Relaxed structures: C2/m MgV2O6(001) on Fd-3m Si(111)

4 cells of MgV2O6(001) on 5 of Si(111), with [1-30] along [1-21]; the film is strained by +4.2% and −4.4% in the plane and +0.7% along its normal. The learned potential PET-MAD placed the film on the substrate, for up to three pairs of terminations. DFT then relaxed up to 6 Å on each side of the interface, with the rest of the substrate held and the rest of the film rigid, and the same atoms of each slab alone.

The interface (5 H, 12 Mg, 72 O, 80 Si and 24 V atoms), relaxed in r2SCAN+rVV10:
193
Lattice="0 6.6516 0 -9.6007 -3.3258 0 0 0 57.6" pbc="T T F"
H -9.589 -3.32 6.868
H -7.669 0.006 6.868
H -3.829 0.006 6.868
H -5.749 3.332 6.868
H -1.909 3.332 6.868
Si -9.592 -3.322 8.362
Si -7.672 0.004 8.362
Si -3.832 0.004 8.362
Si -5.752 3.33 8.362
Si -1.911 3.33 8.362
Si -7.673 -2.215 9.118
Si -9.593 1.111 9.118
Si -5.753 1.111 9.118
Si -1.913 1.111 9.118
Si -3.833 4.437 9.118
Si -7.671 -2.214 11.467
Si -9.591 1.112 11.467
Si -5.751 1.112 11.467
Si -1.911 1.112 11.467
Si -3.831 4.438 11.467
Si -9.591 -1.106 12.247
Si -5.751 -1.106 12.247
Si -7.671 2.22 12.247
Si -3.831 2.22 12.247
Si -1.911 5.546 12.247
Si -5.76 -1.109 14.594
Si -7.681 2.217 14.594
Si -3.84 2.217 14.594
Si 0 2.217 14.594
Si -1.92 5.543 14.594
Si -7.681 0 15.377
Si -3.84 0 15.377
Si 0 0 15.377
Si -5.76 3.326 15.377
Si -1.92 3.326 15.377
Si -7.681 0 17.729
Si -3.84 0 17.729
Si 0 0 17.729
Si -5.76 3.326 17.729
Si -1.92 3.326 17.729
Si -7.681 -2.217 18.513
Si -5.76 1.109 18.513
Si -1.92 1.109 18.513
Si -3.84 4.434 18.513
Si 0 4.434 18.513
Si -7.681 -2.217 20.865
Si -5.76 1.109 20.865
Si -1.92 1.109 20.865
Si -3.84 4.434 20.865
Si 0 4.434 20.865
Si -5.76 -1.109 21.648
Si -7.681 2.217 21.648
Si -3.84 2.217 21.648
Si 0 2.217 21.648
Si -1.92 5.543 21.648
Si -5.76 -1.109 24
Si -7.681 2.217 24
Si -3.84 2.217 24
Si 0 2.217 24
Si -1.92 5.543 24
Si -7.681 0 24.784
Si -3.84 0 24.784
Si 0 0 24.784
Si -5.76 3.326 24.784
Si -1.92 3.326 24.784
Si -7.655 -0.005 27.129
Si -0.003 0.021 27.099
Si -1.951 3.332 27.114
Si -3.852 0.005 27.182
Si -5.75 3.29 27.18
Si -0.013 4.439 27.766
Si -7.683 -2.227 27.889
Si -1.901 1.135 27.914
Si -3.836 4.436 27.981
Si -5.77 1.073 28.059
Si -9.541 1.221 30.054
Si -7.711 -2.34 30.227
Si -1.84 1.223 30.287
Si -3.778 4.426 30.379
Si -5.902 1.038 30.481
Si -9.434 -0.91 30.962
Si -1.81 5.642 30.966
Si -5.807 -1.324 31.126
Si -3.859 2.133 31.056
Si -7.848 2.202 31.298
O -8.965 -0.352 32.534
O -1.486 5.876 32.64
O -5.977 -2.05 32.724
O -3.716 1.93 32.759
V -0.326 4.491 33.421
V -7.623 -1.363 33.47
V -2.744 0.423 33.538
V -5.064 3.066 33.558
O -1.597 3.535 33.835
O -8.615 -2.572 33.928
O -3.993 -0.56 33.936
O -6.28 2.045 33.924
O -7.093 -0.484 34.758
O -9.188 1.712 34.801
O -1.862 0.973 34.86
O -4.259 3.551 34.944
Mg -7.107 1.321 35.641
Mg -9.512 -2.91 35.68
Mg -2.232 2.95 35.671
Mg -4.479 -1.209 35.782
O -5.055 0.736 36.323
O -0.229 2.426 36.32
O -7.478 3.241 36.34
O -2.545 4.944 36.338
O -5.561 -1.836 37.337
O -3.151 2.319 37.35
O -0.7 -0.15 37.422
O -7.95 0.673 37.367
V -9.197 -0.35 37.775
V -4.413 1.313 37.769
V -6.815 3.805 37.774
V -1.965 5.49 37.822
O -8.181 -1.769 38.329
O -3.38 -0.106 38.329
O -5.781 2.388 38.329
O -0.98 4.051 38.329
O -5.646 0.204 39.1
O -0.845 1.867 39.1
O -8.046 2.699 39.1
O -3.245 4.362 39.1
V -9.443 -2.882 39.643
V -4.643 -1.219 39.643
V -7.043 1.275 39.643
V -2.242 2.938 39.643
O -8.271 0.219 40.047
O -3.471 1.882 40.047
O -5.871 4.377 40.047
O -1.071 6.039 40.047
O -8.842 -2.33 41.105
O -4.042 -0.667 41.105
O -6.442 1.827 41.105
O -1.641 3.49 41.105
Mg -9.146 -0.372 41.778
Mg -4.345 1.291 41.778
Mg -6.745 3.785 41.778
Mg -1.945 5.448 41.778
O -7.057 -0.911 42.447
O -2.256 0.752 42.447
O -9.457 1.584 42.447
O -4.657 3.247 42.447
O -5.225 0.698 43.506
O -0.425 2.361 43.506
O -7.625 3.192 43.506
O -2.825 4.855 43.506
V -6.454 -0.357 43.909
V -1.654 1.306 43.909
V -8.854 2.138 43.909
V -4.054 3.801 43.909
O -5.452 -1.78 44.45
O -0.651 -0.118 44.45
O -7.852 0.714 44.45
O -3.051 2.377 44.45
O -7.717 -1.47 45.222
O -2.916 0.193 45.222
O -5.317 2.687 45.222
O -0.516 4.35 45.222
V -9.092 -0.388 45.783
V -4.292 1.275 45.783
V -6.692 3.769 45.783
V -1.891 5.432 45.783
O -5.543 0.256 46.193
O -0.743 1.919 46.193
O -7.943 2.751 46.193
O -3.143 4.413 46.193
O -8.465 0.16 47.223
O -3.664 1.823 47.223
O -6.065 4.317 47.223
O -1.264 5.98 47.223
Mg -6.384 -0.362 47.934
Mg -1.584 1.301 47.934
Mg -8.784 2.133 47.934
Mg -3.984 3.795 47.934
O -9.162 -2.587 48.684
O -4.361 -0.924 48.684
O -6.761 1.571 48.684
O -1.961 3.233 48.684
O -7.314 -0.967 49.623
O -2.514 0.695 49.623
O -4.914 3.19 49.623
O -0.114 4.853 49.623
V -8.475 -2.001 50.094
V -3.675 -0.338 50.094
V -6.075 2.156 50.094
V -1.275 3.819 50.094
O -5.045 0.738 50.742
O -0.245 2.401 50.742
O -7.445 3.233 50.742
O -2.645 4.896 50.742

The strained slab of C2/m MgV2O6(001) alone (12 Mg, 72 O and 24 V atoms), relaxed in r2SCAN+rVV10:
108
Lattice="0 6.6516 0 -9.6007 -3.3258 0 0 0 32" pbc="T T F"
O -8.457 0.164 7.049
O -3.656 1.827 7.049
O -6.056 4.322 7.049
O -1.256 5.984 7.049
V -7.431 -1.261 7.693
V -2.631 0.402 7.693
V -5.031 2.896 7.693
V -0.23 4.559 7.693
O -8.598 -2.294 8.157
O -3.797 -0.631 8.157
O -6.197 1.863 8.157
O -1.397 3.526 8.157
O -6.757 -0.679 9.108
O -1.956 0.984 9.107
O -9.157 1.815 9.108
O -4.357 3.478 9.108
Mg -9.532 -2.894 9.848
Mg -4.731 -1.231 9.848
Mg -7.131 1.264 9.848
Mg -2.332 2.927 9.848
O -5.044 0.742 10.553
O -0.244 2.405 10.553
O -7.445 3.236 10.553
O -2.644 4.899 10.553
O -5.562 -1.847 11.584
O -0.761 -0.184 11.584
O -7.962 0.648 11.584
O -3.162 2.311 11.584
V -9.219 -0.366 11.995
V -4.418 1.297 11.995
V -6.819 3.791 11.995
V -2.018 5.454 11.995
O -8.193 -1.783 12.555
O -3.393 -0.12 12.555
O -5.793 2.374 12.555
O -0.993 4.037 12.555
O -5.658 0.19 13.327
O -0.858 1.853 13.327
O -8.058 2.685 13.327
O -3.258 4.348 13.327
V -9.455 -2.896 13.869
V -4.655 -1.233 13.869
V -7.055 1.261 13.869
V -2.255 2.924 13.869
O -8.284 0.205 14.273
O -3.483 1.868 14.273
O -5.883 4.363 14.273
O -1.083 6.025 14.273
O -8.854 -2.344 15.331
O -4.054 -0.681 15.331
O -6.454 1.813 15.331
O -1.654 3.476 15.331
Mg -9.158 -0.386 16.004
Mg -4.358 1.277 16.004
Mg -6.758 3.771 16.004
Mg -1.957 5.434 16.004
O -7.069 -0.925 16.673
O -2.269 0.738 16.673
O -9.469 1.57 16.673
O -4.669 3.233 16.673
O -5.237 0.684 17.732
O -0.437 2.347 17.732
O -7.638 3.178 17.732
O -2.837 4.841 17.732
V -6.466 -0.371 18.135
V -1.666 1.292 18.135
V -8.867 2.124 18.135
V -4.066 3.787 18.135
O -5.464 -1.794 18.677
O -0.664 -0.132 18.677
O -7.864 0.7 18.677
O -3.064 2.363 18.677
O -7.729 -1.484 19.448
O -2.929 0.179 19.448
O -5.329 2.673 19.448
O -0.529 4.336 19.448
V -9.104 -0.402 20.009
V -4.304 1.261 20.009
V -6.704 3.756 20.009
V -1.904 5.418 20.009
O -5.556 0.242 20.42
O -0.755 1.905 20.42
O -7.956 2.737 20.42
O -3.155 4.399 20.42
O -8.477 0.146 21.45
O -3.677 1.809 21.45
O -6.077 4.303 21.45
O -1.277 5.966 21.45
Mg -6.396 -0.376 22.161
Mg -1.596 1.287 22.161
Mg -8.797 2.119 22.161
Mg -3.996 3.781 22.161
O -9.174 -2.601 22.911
O -4.373 -0.938 22.911
O -6.774 1.557 22.911
O -1.973 3.22 22.911
O -7.326 -0.981 23.849
O -2.526 0.681 23.849
O -4.926 3.176 23.849
O -0.126 4.839 23.849
V -8.488 -2.015 24.32
V -3.687 -0.352 24.32
V -6.087 2.142 24.32
V -1.287 3.805 24.32
O -5.058 0.724 24.969
O -0.257 2.387 24.969
O -7.458 3.219 24.969
O -2.657 4.882 24.969
